Relaxed surfaces of WNi6O9 (R-3)

Miller indices refer to the conventional cell with roughly a = 5.1 Å, c = 20.9 Å. A slab's termination, or an adsorbate's site, needn't be the most stable one. Unless it was free, the lattice is the bulk crystal's, which may come from another functional.

A (2-1-16) slab with OH added as an adsorbate (HNi24O37W4, net moment 1 μB), relaxed in r2SCAN+U with the first 16 atoms held:
66
Lattice="8.9023 0 0 2.9674 8.7135 0 0 0 21.2437" pbc="T T F"
O 1.673 1.018 6.055
O 4.274 1.045 6.076
Ni 5.863 2.511 6.221
Ni 8.952 2.49 6.233
O 7.406 4.015 6.22
Ni 8.923 5.429 6.235
O 4.675 7.02 6.229
O 7.207 7.033 6.222
O 1.473 3.881 6.299
O 4.458 3.993 6.267
Ni 2.938 5.448 6.257
Ni 5.939 5.426 6.279
O 10.374 6.624 6.251
O 7.4 1.224 6.397
Ni 2.973 2.581 6.425
W 5.943 8.495 6.494
O 6.039 2.523 8.226
O 8.759 2.514 8.243
Ni 10.387 6.902 8.183
W 7.397 1.096 8.265
Ni 1.421 3.952 8.349
Ni 4.505 3.99 8.343
Ni 7.403 4.025 8.306
O 2.995 5.483 8.34
Ni 4.354 6.982 8.317
Ni 7.501 6.975 8.328
O 5.938 8.413 8.301
O 5.936 5.54 8.354
O 8.872 5.464 8.368
O 9.016 8.441 8.363
O 11.733 8.456 8.36
O 2.984 2.652 8.489
O 7.396 1.152 10.242
O 1.606 4.041 10.381
O 4.323 4.065 10.384
O 7.382 4.076 10.428
Ni 5.841 5.524 10.423
Ni 8.987 5.517 10.447
O 4.476 7.041 10.39
O 7.404 6.957 10.389
Ni 5.948 8.474 10.446
Ni 8.838 8.511 10.403
Ni 3.027 8.562 10.386
O 1.629 1.28 10.486
O 4.336 1.271 10.515
W 2.98 2.693 10.485
Ni 2.946 5.613 10.529
O 10.342 7.034 10.531
W 7.372 3.983 12.237
Ni 7.403 1.184 12.34
O 2.98 2.574 12.347
O 8.897 8.485 12.433
O 3.009 8.634 12.392
Ni 1.424 1.317 12.505
Ni 4.519 1.271 12.533
O 8.618 5.425 12.501
O 6.098 5.464 12.506
O 2.928 5.907 12.484
Ni 4.419 7.096 12.514
Ni 7.411 7.055 12.488
O 5.948 8.484 12.518
Ni 10.428 7.092 12.554
O 6.076 2.713 12.673
O 8.682 2.748 12.664
O 10.402 7.059 14.355
H 10.796 6.208 14.591

A (2-1-16) slab with OH added as an adsorbate (HNi24O37W4, net moment 1 μB), relaxed in r2SCAN+U with the first 16 atoms held:
66
Lattice="8.9023 0 0 2.9674 8.7135 0 0 0 21.2437" pbc="T T F"
O 1.673 1.018 6.055
O 4.274 1.045 6.076
Ni 5.863 2.511 6.221
Ni 8.952 2.49 6.233
O 7.406 4.015 6.22
Ni 8.923 5.429 6.235
O 4.675 7.02 6.229
O 7.207 7.033 6.222
O 1.473 3.881 6.299
O 4.458 3.993 6.267
Ni 2.938 5.448 6.257
Ni 5.939 5.426 6.279
O 10.374 6.624 6.251
O 7.4 1.224 6.397
Ni 2.973 2.581 6.425
W 5.943 8.495 6.494
O 6.042 2.525 8.229
O 8.757 2.517 8.242
Ni 10.385 6.897 8.201
W 7.402 1.088 8.262
Ni 1.414 3.949 8.344
Ni 4.507 3.983 8.342
Ni 7.401 4.022 8.304
O 3.004 5.473 8.336
Ni 4.352 6.982 8.314
Ni 7.501 6.974 8.322
O 5.936 8.412 8.301
O 9.009 8.453 8.347
O 5.934 5.539 8.357
O 8.861 5.456 8.36
O 11.74 8.463 8.365
O 2.975 2.644 8.491
O 7.403 1.146 10.247
O 1.601 4.036 10.377
O 4.319 4.057 10.384
O 7.402 4.086 10.448
Ni 5.843 5.52 10.42
Ni 8.995 5.529 10.439
O 4.478 7.035 10.39
O 7.401 6.957 10.385
O 10.348 7.02 10.396
Ni 2.998 8.525 10.413
Ni 5.945 8.474 10.433
Ni 8.855 8.497 10.386
O 1.618 1.27 10.5
O 4.332 1.27 10.502
W 2.972 2.684 10.477
Ni 2.935 5.604 10.498
Ni 7.41 1.181 12.332
O 2.976 2.57 12.346
W 7.392 3.998 12.252
O 2.945 5.95 12.417
O 8.888 8.515 12.402
Ni 1.422 1.305 12.515
Ni 4.524 1.276 12.511
O 6.126 5.478 12.519
O 8.667 5.464 12.521
Ni 4.449 7.097 12.499
Ni 7.424 7.075 12.472
O 5.944 8.483 12.512
O 2.996 8.609 12.451
O 6.097 2.736 12.662
O 8.695 2.763 12.683
Ni 10.371 7.023 12.797
O 10.115 7.206 14.603
H 9.87 6.362 14.999

A (2-1-16) slab with OH added as an adsorbate (HNi24O37W4, net moment 1 μB), relaxed in r2SCAN+U with the first 16 atoms held:
66
Lattice="8.9023 0 0 2.9674 8.7135 0 0 0 21.2437" pbc="T T F"
O 1.673 1.018 6.055
O 4.274 1.045 6.076
Ni 5.863 2.511 6.221
Ni 8.952 2.49 6.233
O 7.406 4.015 6.22
Ni 8.923 5.429 6.235
O 4.675 7.02 6.229
O 7.207 7.033 6.222
O 1.473 3.881 6.299
O 4.458 3.993 6.267
Ni 2.938 5.448 6.257
Ni 5.939 5.426 6.279
O 10.374 6.624 6.251
O 7.4 1.224 6.397
Ni 2.973 2.581 6.425
W 5.943 8.495 6.494
O 6.039 2.522 8.226
O 8.759 2.513 8.243
Ni 10.389 6.901 8.183
W 7.397 1.096 8.265
Ni 1.423 3.952 8.35
Ni 4.506 3.992 8.342
Ni 7.404 4.025 8.305
O 2.996 5.483 8.34
Ni 4.355 6.982 8.317
Ni 7.502 6.975 8.327
O 5.938 8.413 8.301
O 5.937 5.541 8.354
O 8.873 5.464 8.368
O 9.017 8.441 8.363
O 11.734 8.455 8.359
O 2.986 2.652 8.489
O 7.396 1.151 10.241
O 1.609 4.042 10.383
O 4.326 4.066 10.384
O 7.38 4.074 10.425
Ni 5.842 5.526 10.421
Ni 8.99 5.518 10.446
O 4.477 7.042 10.389
O 7.406 6.957 10.388
Ni 5.951 8.475 10.445
Ni 8.84 8.509 10.403
Ni 3.029 8.563 10.384
O 1.633 1.28 10.485
O 4.34 1.271 10.515
W 2.984 2.694 10.484
Ni 2.948 5.613 10.537
O 10.345 7.033 10.537
W 7.369 3.981 12.234
Ni 7.403 1.183 12.34
O 2.984 2.576 12.346
O 8.901 8.481 12.435
O 3.014 8.638 12.388
Ni 1.423 1.324 12.502
Ni 4.521 1.271 12.533
O 8.613 5.419 12.499
O 6.094 5.462 12.502
O 2.931 5.915 12.494
Ni 4.424 7.102 12.51
Ni 7.413 7.052 12.487
O 5.954 8.485 12.517
Ni 10.431 7.099 12.56
O 6.075 2.71 12.676
O 8.68 2.746 12.657
O 10.401 7.072 14.36
H 10.894 6.278 14.603

A (2-1-16) slab with O added as an adsorbate (Ni24O37W4), relaxed in r2SCAN+U with the first 16 atoms held:
65
Lattice="8.9023 0 0 2.9674 8.7135 0 0 0 21.2437" pbc="T T F"
O 1.673 1.018 6.055
O 4.274 1.045 6.076
Ni 5.863 2.511 6.221
Ni 8.952 2.49 6.233
O 7.406 4.015 6.22
Ni 8.923 5.429 6.235
O 4.675 7.02 6.229
O 7.207 7.033 6.222
O 1.473 3.881 6.299
O 4.458 3.993 6.267
Ni 2.938 5.448 6.257
Ni 5.939 5.426 6.279
O 10.374 6.624 6.251
O 7.4 1.224 6.397
Ni 2.973 2.581 6.425
W 5.943 8.495 6.494
O 6.045 2.523 8.232
O 8.756 2.514 8.244
Ni 10.389 6.907 8.196
W 7.401 1.09 8.264
Ni 1.424 3.944 8.328
Ni 4.506 3.983 8.333
Ni 7.403 4.024 8.293
O 3.001 5.479 8.328
O 8.862 5.466 8.342
Ni 4.352 6.979 8.319
Ni 7.503 6.981 8.323
O 5.937 8.416 8.305
O 5.941 5.545 8.354
O 9.005 8.463 8.375
O 11.745 8.471 8.381
O 2.983 2.64 8.498
O 7.403 1.142 10.264
O 1.575 4.029 10.33
O 4.356 4.056 10.348
O 7.423 4.065 10.413
Ni 5.846 5.509 10.412
Ni 9.006 5.512 10.392
O 7.41 6.942 10.39
O 4.47 7.018 10.39
O 10.337 7.036 10.401
Ni 8.822 8.532 10.432
Ni 3.04 8.564 10.432
W 2.977 2.715 10.512
Ni 2.93 5.586 10.508
Ni 5.939 8.444 10.46
O 4.296 1.244 10.643
O 1.656 1.254 10.629
W 7.433 3.976 12.214
Ni 7.413 1.155 12.344
O 2.976 2.845 12.33
O 6.198 5.379 12.541
O 8.748 5.404 12.482
O 2.875 5.811 12.468
Ni 4.298 6.974 12.524
Ni 7.524 6.964 12.477
Ni 10.378 7.056 12.472
O 5.923 8.038 12.485
O 8.876 8.499 12.5
O 3.001 8.607 12.477
Ni 1.375 1.511 12.635
Ni 4.551 1.499 12.646
O 6.14 2.713 12.651
O 8.702 2.73 12.737
O 2.966 0.529 13.294

A (2-1-16) slab with O added as an adsorbate (Ni24O37W4), relaxed in r2SCAN+U with the first 16 atoms held:
65
Lattice="8.9023 0 0 2.9674 8.7135 0 0 0 21.2437" pbc="T T F"
O 1.673 1.018 6.055
O 4.274 1.045 6.076
Ni 5.863 2.511 6.221
Ni 8.952 2.49 6.233
O 7.406 4.015 6.22
Ni 8.923 5.429 6.235
O 4.675 7.02 6.229
O 7.207 7.033 6.222
O 1.473 3.881 6.299
O 4.458 3.993 6.267
Ni 2.938 5.448 6.257
Ni 5.939 5.426 6.279
O 10.374 6.624 6.251
O 7.4 1.224 6.397
Ni 2.973 2.581 6.425
W 5.943 8.495 6.494
O 6.039 2.522 8.226
O 8.759 2.513 8.244
Ni 10.389 6.901 8.181
W 7.397 1.096 8.264
Ni 4.506 3.992 8.342
Ni 7.404 4.026 8.305
O 2.996 5.484 8.34
Ni 4.355 6.982 8.318
Ni 7.502 6.976 8.328
O 5.939 8.414 8.301
Ni 1.424 3.952 8.35
O 5.938 5.542 8.353
O 8.874 5.464 8.369
O 9.017 8.44 8.366
O 11.734 8.456 8.359
O 2.987 2.652 8.49
O 7.395 1.151 10.241
O 1.609 4.043 10.383
O 4.326 4.068 10.382
O 7.377 4.076 10.425
Ni 5.84 5.528 10.42
Ni 8.988 5.518 10.449
O 4.478 7.046 10.389
O 7.406 6.96 10.389
Ni 5.951 8.478 10.447
Ni 8.839 8.51 10.405
Ni 3.032 8.566 10.382
O 1.634 1.283 10.486
O 4.343 1.27 10.522
W 2.983 2.698 10.486
Ni 2.948 5.619 10.541
O 10.342 7.036 10.547
W 7.365 3.982 12.234
Ni 7.406 1.191 12.334
O 2.985 2.578 12.345
O 8.909 8.472 12.445
O 3.014 8.645 12.382
Ni 1.426 1.327 12.504
Ni 4.519 1.275 12.538
O 8.602 5.421 12.498
O 6.085 5.462 12.499
O 2.928 5.927 12.489
Ni 7.404 7.048 12.486
Ni 4.422 7.101 12.519
O 5.956 8.49 12.521
Ni 10.433 7.115 12.563
O 6.072 2.704 12.675
O 8.679 2.749 12.651
O 10.401 7.123 14.299

A (2-1-16) slab with O2H added as an adsorbate (HNi24O38W4, net moment 1 μB), relaxed in r2SCAN+U with the first 16 atoms held:
67
Lattice="8.9023 0 0 2.9674 8.7135 0 0 0 21.2437" pbc="T T F"
O 1.673 1.018 6.055
O 4.274 1.045 6.076
Ni 5.863 2.511 6.221
Ni 8.952 2.49 6.233
O 7.406 4.015 6.22
Ni 8.923 5.429 6.235
O 4.675 7.02 6.229
O 7.207 7.033 6.222
O 1.473 3.881 6.299
O 4.458 3.993 6.267
Ni 2.938 5.448 6.257
Ni 5.939 5.426 6.279
O 10.374 6.624 6.251
O 7.4 1.224 6.397
Ni 2.973 2.581 6.425
W 5.943 8.495 6.494
O 6.04 2.523 8.228
O 8.757 2.514 8.244
Ni 10.387 6.901 8.187
W 7.397 1.094 8.264
Ni 1.421 3.95 8.347
Ni 4.507 3.989 8.339
Ni 7.403 4.026 8.307
O 2.998 5.481 8.335
Ni 4.355 6.984 8.318
Ni 7.501 6.977 8.329
O 5.938 8.414 8.301
O 5.938 5.54 8.355
O 8.87 5.464 8.368
O 9.015 8.444 8.366
O 11.733 8.456 8.367
O 2.984 2.649 8.487
O 7.396 1.149 10.245
O 1.605 4.038 10.376
O 4.33 4.058 10.376
O 7.39 4.084 10.44
Ni 5.839 5.528 10.423
Ni 8.989 5.521 10.447
O 4.479 7.048 10.391
O 7.403 6.96 10.391
Ni 8.837 8.509 10.411
Ni 3.024 8.556 10.397
O 1.626 1.278 10.486
O 4.335 1.266 10.519
W 2.982 2.698 10.481
Ni 2.951 5.614 10.51
O 10.334 7.035 10.519
Ni 5.943 8.476 10.45
W 7.377 3.999 12.248
Ni 7.392 1.198 12.322
O 2.981 2.578 12.341
O 2.945 5.879 12.435
O 3 8.647 12.422
Ni 1.427 1.327 12.494
Ni 4.513 1.274 12.534
O 6.099 5.47 12.512
O 8.627 5.451 12.517
Ni 4.412 7.071 12.546
Ni 7.399 7.067 12.481
O 5.935 8.489 12.531
O 8.889 8.492 12.46
Ni 10.443 7.068 12.562
O 6.08 2.728 12.673
O 8.681 2.758 12.675
O 10.562 7.07 14.421
H 3.042 8.247 14.841
O 2.97 7.278 14.875

A (2-1-16) slab with O2H added as an adsorbate (HNi24O38W4, net moment 1 μB), relaxed in r2SCAN+U with the first 16 atoms held:
67
Lattice="8.9023 0 0 2.9674 8.7135 0 0 0 21.2437" pbc="T T F"
O 1.673 1.018 6.055
O 4.274 1.045 6.076
Ni 5.863 2.511 6.221
Ni 8.952 2.49 6.233
O 7.406 4.015 6.22
Ni 8.923 5.429 6.235
O 4.675 7.02 6.229
O 7.207 7.033 6.222
O 1.473 3.881 6.299
O 4.458 3.993 6.267
Ni 2.938 5.448 6.257
Ni 5.939 5.426 6.279
O 10.374 6.624 6.251
O 7.4 1.224 6.397
Ni 2.973 2.581 6.425
W 5.943 8.495 6.494
O 6.04 2.522 8.227
O 8.759 2.512 8.245
Ni 10.388 6.899 8.185
W 7.398 1.095 8.267
Ni 1.422 3.95 8.347
Ni 4.507 3.988 8.341
Ni 7.404 4.024 8.306
O 2.996 5.481 8.34
Ni 4.356 6.98 8.315
Ni 7.503 6.976 8.327
O 5.939 8.414 8.3
O 5.939 5.539 8.353
O 8.872 5.463 8.368
O 9.017 8.442 8.37
O 11.733 8.455 8.358
O 2.984 2.649 8.487
O 7.395 1.148 10.248
O 1.607 4.039 10.379
O 4.328 4.059 10.379
O 7.39 4.074 10.434
Ni 5.843 5.52 10.419
Ni 8.991 5.519 10.447
O 4.484 7.041 10.381
O 7.407 6.958 10.387
Ni 5.949 8.475 10.44
Ni 8.84 8.511 10.414
Ni 3.027 8.557 10.383
O 1.632 1.278 10.484
O 4.34 1.266 10.511
W 2.978 2.696 10.481
Ni 2.952 5.614 10.53
O 10.336 7.032 10.526
W 7.385 3.981 12.242
O 2.983 2.577 12.341
Ni 7.419 1.175 12.366
O 3.02 8.627 12.381
Ni 1.431 1.312 12.503
Ni 4.514 1.282 12.518
O 8.629 5.438 12.511
O 6.106 5.454 12.504
O 2.95 5.897 12.473
Ni 7.398 7.049 12.469
Ni 4.427 7.082 12.512
O 5.949 8.485 12.518
O 8.879 8.489 12.478
Ni 10.445 7.1 12.563
O 6.093 2.709 12.684
O 8.697 2.751 12.662
O 10.555 7.167 14.428
O 10.346 8.49 14.845
H 9.382 8.585 14.753

A (2-1-16) slab with O2H added as an adsorbate (HNi24O38W4, net moment 1 μB), relaxed in r2SCAN+U with the first 16 atoms held:
67
Lattice="8.9023 0 0 2.9674 8.7135 0 0 0 21.2437" pbc="T T F"
O 1.673 1.018 6.055
O 4.274 1.045 6.076
Ni 5.863 2.511 6.221
Ni 8.952 2.49 6.233
O 7.406 4.015 6.22
Ni 8.923 5.429 6.235
O 4.675 7.02 6.229
O 7.207 7.033 6.222
O 1.473 3.881 6.299
O 4.458 3.993 6.267
Ni 2.938 5.448 6.257
Ni 5.939 5.426 6.279
O 10.374 6.624 6.251
O 7.4 1.224 6.397
Ni 2.973 2.581 6.425
W 5.943 8.495 6.494
O 6.036 2.524 8.224
O 8.762 2.514 8.242
Ni 10.388 6.902 8.177
W 7.395 1.099 8.276
Ni 1.422 3.955 8.349
Ni 4.509 3.997 8.339
Ni 7.406 4.022 8.307
O 2.994 5.484 8.343
Ni 4.355 6.982 8.317
Ni 7.504 6.974 8.328
O 5.94 8.413 8.301
O 5.942 5.538 8.354
O 8.875 5.462 8.375
O 9.017 8.435 8.368
O 11.733 8.45 8.353
O 2.989 2.657 8.486
O 7.394 1.163 10.234
O 1.61 4.045 10.387
O 4.329 4.071 10.381
O 7.387 4.061 10.445
Ni 5.844 5.519 10.421
O 4.481 7.041 10.386
O 7.407 6.951 10.387
Ni 5.953 8.475 10.437
Ni 8.845 8.522 10.405
Ni 3.033 8.588 10.364
O 1.642 1.289 10.471
O 4.343 1.273 10.507
W 2.985 2.702 10.473
Ni 8.983 5.51 10.46
Ni 2.949 5.621 10.547
O 10.331 7.02 10.564
O 2.994 2.584 12.339
W 7.374 3.961 12.254
O 3.058 8.636 12.334
O 8.87 8.454 12.431
Ni 1.437 1.335 12.489
Ni 4.519 1.282 12.512
O 6.087 5.443 12.501
O 8.605 5.415 12.533
O 2.91 5.95 12.505
Ni 7.389 7.034 12.467
Ni 4.428 7.1 12.51
Ni 10.442 7.172 12.543
O 5.959 8.491 12.511
Ni 7.425 1.122 12.56
O 6.091 2.69 12.736
O 8.688 2.74 12.691
O 10.615 7.469 14.377
O 7.486 0.183 14.575
H 6.579 0.219 14.909

A (2-1-16) slab with O2H added as an adsorbate (HNi24O38W4, net moment 1 μB), relaxed in r2SCAN+U with the first 16 atoms held:
67
Lattice="8.9023 0 0 2.9674 8.7135 0 0 0 21.2437" pbc="T T F"
O 1.673 1.018 6.055
O 4.274 1.045 6.076
Ni 5.863 2.511 6.221
Ni 8.952 2.49 6.233
O 7.406 4.015 6.22
Ni 8.923 5.429 6.235
O 4.675 7.02 6.229
O 7.207 7.033 6.222
O 1.473 3.881 6.299
O 4.458 3.993 6.267
Ni 2.938 5.448 6.257
Ni 5.939 5.426 6.279
O 10.374 6.624 6.251
O 7.4 1.224 6.397
Ni 2.973 2.581 6.425
W 5.943 8.495 6.494
O 6.044 2.525 8.228
O 8.756 2.515 8.248
Ni 10.39 6.896 8.201
W 7.402 1.091 8.259
Ni 1.423 3.955 8.343
Ni 4.508 3.985 8.339
Ni 7.403 4.026 8.303
O 3.004 5.472 8.329
Ni 4.354 6.98 8.316
Ni 7.505 6.98 8.325
O 5.941 8.415 8.3
O 5.942 5.541 8.358
O 8.866 5.461 8.36
O 9.013 8.452 8.373
O 11.737 8.465 8.364
O 2.978 2.642 8.488
O 7.39 1.137 10.256
O 1.604 4.038 10.374
O 4.338 4.041 10.374
O 7.408 4.091 10.439
Ni 5.84 5.521 10.417
Ni 8.999 5.53 10.432
O 4.489 7.046 10.375
O 7.417 6.973 10.393
O 10.342 7.035 10.447
Ni 3.013 8.535 10.405
Ni 5.944 8.482 10.44
Ni 8.846 8.511 10.419
O 1.621 1.272 10.493
O 4.339 1.261 10.522
W 2.971 2.7 10.476
Ni 2.961 5.608 10.541
W 7.407 4.006 12.245
Ni 7.424 1.216 12.308
O 2.96 2.579 12.339
O 2.972 8.616 12.437
Ni 1.422 1.296 12.508
Ni 4.488 1.317 12.524
O 6.139 5.465 12.513
O 8.667 5.486 12.511
O 3.036 5.825 12.466
Ni 4.431 7.068 12.509
Ni 7.383 7.067 12.464
O 5.937 8.491 12.524
Ni 10.438 6.98 12.595
O 8.849 8.554 12.579
O 6.112 2.743 12.666
O 8.716 2.773 12.67
H 9.079 8.378 14.05
O 10.304 7.108 14.604
O 9.422 8.03 14.974

A (2-1-16) slab with OH added as an adsorbate (HNi24O37W4, net moment 1 μB), relaxed in r2SCAN+U with the first 16 atoms held:
66
Lattice="8.9023 0 0 2.9674 8.7135 0 0 0 21.2437" pbc="T T F"
O 1.673 1.018 6.055
O 4.274 1.045 6.076
Ni 5.863 2.511 6.221
Ni 8.952 2.49 6.233
O 7.406 4.015 6.22
Ni 8.923 5.429 6.235
O 4.675 7.02 6.229
O 7.207 7.033 6.222
O 1.473 3.881 6.299
O 4.458 3.993 6.267
Ni 2.938 5.448 6.257
Ni 5.939 5.426 6.279
O 10.374 6.624 6.251
O 7.4 1.224 6.397
Ni 2.973 2.581 6.425
W 5.943 8.495 6.494
O 6.046 2.527 8.235
O 8.759 2.518 8.248
Ni 10.38 6.899 8.201
W 7.406 1.095 8.26
Ni 1.41 3.951 8.344
Ni 4.516 3.983 8.341
O 2.998 5.478 8.327
O 8.864 5.455 8.344
Ni 4.362 6.975 8.312
Ni 7.501 6.974 8.318
O 5.932 8.417 8.298
O 9.014 8.454 8.339
O 11.739 8.459 8.35
Ni 7.404 4.027 8.379
O 5.941 5.532 8.351
O 2.976 2.644 8.479
O 7.397 1.137 10.235
O 1.615 4.042 10.369
O 4.311 4.047 10.375
Ni 5.885 5.5 10.434
O 4.465 7.03 10.375
O 7.404 7.029 10.353
O 10.357 7.018 10.389
Ni 3.012 8.527 10.39
Ni 5.933 8.476 10.42
Ni 8.833 8.52 10.376
O 1.608 1.267 10.473
O 4.33 1.268 10.501
W 2.964 2.681 10.464
Ni 8.953 5.505 10.453
Ni 2.955 5.592 10.484
O 7.423 4.201 10.637
Ni 7.411 1.208 12.276
O 2.956 2.57 12.335
O 6.054 5.591 12.443
O 2.966 5.964 12.384
Ni 7.402 7.089 12.429
O 2.959 8.569 12.436
Ni 1.389 1.298 12.479
Ni 4.504 1.29 12.507
O 8.758 5.63 12.472
Ni 4.536 7.024 12.493
Ni 10.288 7.017 12.465
O 5.913 8.511 12.508
O 8.896 8.537 12.454
O 8.725 2.733 12.58
W 7.379 4.006 12.559
O 6.065 2.733 12.673
O 7.481 4.369 14.438
H 8.226 4.904 14.726

A (2-1-16) slab with OH added as an adsorbate (HNi24O37W4, net moment 0.5 μB), relaxed in r2SCAN+U with the first 16 atoms held:
66
Lattice="8.9023 0 0 2.9674 8.7135 0 0 0 21.2437" pbc="T T F"
O 1.673 1.018 6.055
O 4.274 1.045 6.076
Ni 5.863 2.511 6.221
Ni 8.952 2.49 6.233
O 7.406 4.015 6.22
Ni 8.923 5.429 6.235
O 4.675 7.02 6.229
O 7.207 7.033 6.222
O 1.473 3.881 6.299
O 4.458 3.993 6.267
Ni 2.938 5.448 6.257
Ni 5.939 5.426 6.279
O 10.374 6.624 6.251
O 7.4 1.224 6.397
Ni 2.973 2.581 6.425
W 5.943 8.495 6.494
O 6.045 2.527 8.234
O 8.76 2.518 8.247
Ni 10.384 6.9 8.203
W 7.404 1.099 8.262
Ni 1.412 3.946 8.347
Ni 4.515 3.982 8.342
O 2.996 5.48 8.318
O 8.87 5.461 8.335
Ni 4.363 6.975 8.314
Ni 7.5 6.974 8.322
O 5.931 8.417 8.297
O 9.018 8.449 8.342
O 11.739 8.46 8.342
Ni 7.405 4.028 8.391
O 5.94 5.533 8.35
O 2.977 2.646 8.476
O 7.396 1.141 10.231
O 1.616 4.039 10.366
O 4.314 4.047 10.373
Ni 5.886 5.5 10.438
O 4.456 7.03 10.377
O 7.406 7.028 10.353
O 10.376 7.02 10.395
Ni 3.02 8.543 10.376
Ni 5.935 8.476 10.428
Ni 8.828 8.522 10.381
O 1.61 1.265 10.476
O 4.33 1.268 10.501
W 2.969 2.687 10.471
Ni 8.958 5.506 10.456
Ni 2.956 5.598 10.49
O 7.428 4.202 10.617
Ni 7.402 1.217 12.271
O 2.958 2.572 12.335
O 6.059 5.577 12.442
O 2.953 5.888 12.448
Ni 7.403 7.084 12.44
Ni 10.349 7.05 12.445
O 2.947 8.552 12.421
Ni 1.39 1.302 12.48
Ni 4.504 1.283 12.51
O 8.767 5.627 12.461
Ni 4.48 7.05 12.474
O 5.915 8.507 12.509
O 8.896 8.53 12.451
O 8.727 2.73 12.57
W 7.383 4.018 12.553
O 6.069 2.737 12.664
O 7.5 4.367 14.433
H 8.279 4.848 14.723

A (2-1-16) slab with O added as an adsorbate (Ni24O37W4, net moment 2 μB), relaxed in r2SCAN+U with the first 16 atoms held:
65
Lattice="8.9023 0 0 2.9674 8.7135 0 0 0 21.2437" pbc="T T F"
O 1.673 1.018 6.055
O 4.274 1.045 6.076
Ni 5.863 2.511 6.221
Ni 8.952 2.49 6.233
O 7.406 4.015 6.22
Ni 8.923 5.429 6.235
O 4.675 7.02 6.229
O 7.207 7.033 6.222
O 1.473 3.881 6.299
O 4.458 3.993 6.267
Ni 2.938 5.448 6.257
Ni 5.939 5.426 6.279
O 10.374 6.624 6.251
O 7.4 1.224 6.397
Ni 2.973 2.581 6.425
W 5.943 8.495 6.494
O 6.038 2.518 8.234
O 8.768 2.509 8.246
Ni 10.38 6.904 8.212
W 7.405 1.112 8.266
Ni 1.405 3.949 8.345
Ni 4.518 3.986 8.341
O 2.989 5.48 8.31
O 5.926 5.549 8.339
O 8.877 5.474 8.305
Ni 4.361 6.976 8.322
Ni 7.499 6.974 8.321
O 5.931 8.42 8.296
O 9.019 8.448 8.333
O 11.735 8.454 8.35
O 2.973 2.645 8.475
Ni 7.404 4.024 8.456
O 7.398 1.145 10.235
O 1.615 4.038 10.367
O 4.3 4.048 10.375
Ni 5.908 5.472 10.423
Ni 8.934 5.486 10.432
O 4.459 7.036 10.39
O 10.356 7.017 10.383
O 7.412 7.059 10.366
Ni 3.004 8.538 10.383
Ni 5.929 8.478 10.42
Ni 8.841 8.535 10.361
O 1.604 1.263 10.477
O 4.324 1.269 10.489
W 2.963 2.68 10.458
O 7.424 4.23 10.526
Ni 2.949 5.593 10.499
Ni 7.401 1.276 12.308
O 2.954 2.563 12.334
O 6.065 5.573 12.435
O 2.979 5.978 12.403
Ni 7.419 7.102 12.416
O 8.967 8.615 12.43
O 11.734 8.681 12.41
Ni 1.388 1.302 12.48
Ni 4.533 1.337 12.488
O 8.773 5.6 12.451
Ni 4.576 6.975 12.488
Ni 10.318 7.052 12.454
O 5.918 8.485 12.509
O 6.146 2.636 12.588
O 8.667 2.626 12.584
W 7.423 4.117 12.724
O 7.418 4.328 14.416

A (2-1-16) slab with O added as an adsorbate (Ni24O37W4, net moment 1.8 μB), relaxed in r2SCAN+U with the first 16 atoms held:
65
Lattice="8.9023 0 0 2.9674 8.7135 0 0 0 21.2437" pbc="T T F"
O 1.673 1.018 6.055
O 4.274 1.045 6.076
Ni 5.863 2.511 6.221
Ni 8.952 2.49 6.233
O 7.406 4.015 6.22
Ni 8.923 5.429 6.235
O 4.675 7.02 6.229
O 7.207 7.033 6.222
O 1.473 3.881 6.299
O 4.458 3.993 6.267
Ni 2.938 5.448 6.257
Ni 5.939 5.426 6.279
O 10.374 6.624 6.251
O 7.4 1.224 6.397
Ni 2.973 2.581 6.425
W 5.943 8.495 6.494
O 6.046 2.519 8.238
O 8.766 2.505 8.244
Ni 10.387 6.899 8.2
W 7.401 1.099 8.256
Ni 4.518 3.987 8.34
O 2.998 5.477 8.326
O 5.937 5.545 8.343
Ni 4.367 6.971 8.315
Ni 7.493 6.983 8.318
O 5.93 8.421 8.297
O 9.018 8.447 8.338
Ni 1.418 3.936 8.353
Ni 7.405 4.02 8.415
O 8.879 5.468 8.435
O 11.739 8.449 8.355
O 2.988 2.646 8.476
O 7.409 1.126 10.228
O 7.395 7.061 10.344
O 1.632 4.032 10.362
O 4.331 4.056 10.372
Ni 5.918 5.487 10.44
Ni 8.895 5.514 10.435
O 10.273 6.914 10.398
O 4.449 7.033 10.384
Ni 5.937 8.492 10.434
Ni 8.828 8.531 10.378
Ni 3.066 8.588 10.367
O 1.621 1.274 10.488
O 4.344 1.273 10.504
W 2.991 2.694 10.479
O 7.51 4.29 10.5
Ni 2.954 5.595 10.478
Ni 7.411 1.257 12.259
O 2.974 2.591 12.336
O 8.776 5.609 12.302
O 6.093 5.585 12.424
O 2.97 5.908 12.441
Ni 7.411 7.101 12.426
Ni 10.364 7.081 12.437
O 2.962 8.544 12.393
O 8.907 8.52 12.44
Ni 1.382 1.345 12.497
Ni 4.539 1.314 12.52
Ni 4.498 7.071 12.468
O 5.923 8.514 12.51
O 8.738 2.72 12.615
O 6.077 2.718 12.664
W 7.396 4.042 12.785
O 7.508 4.409 14.443
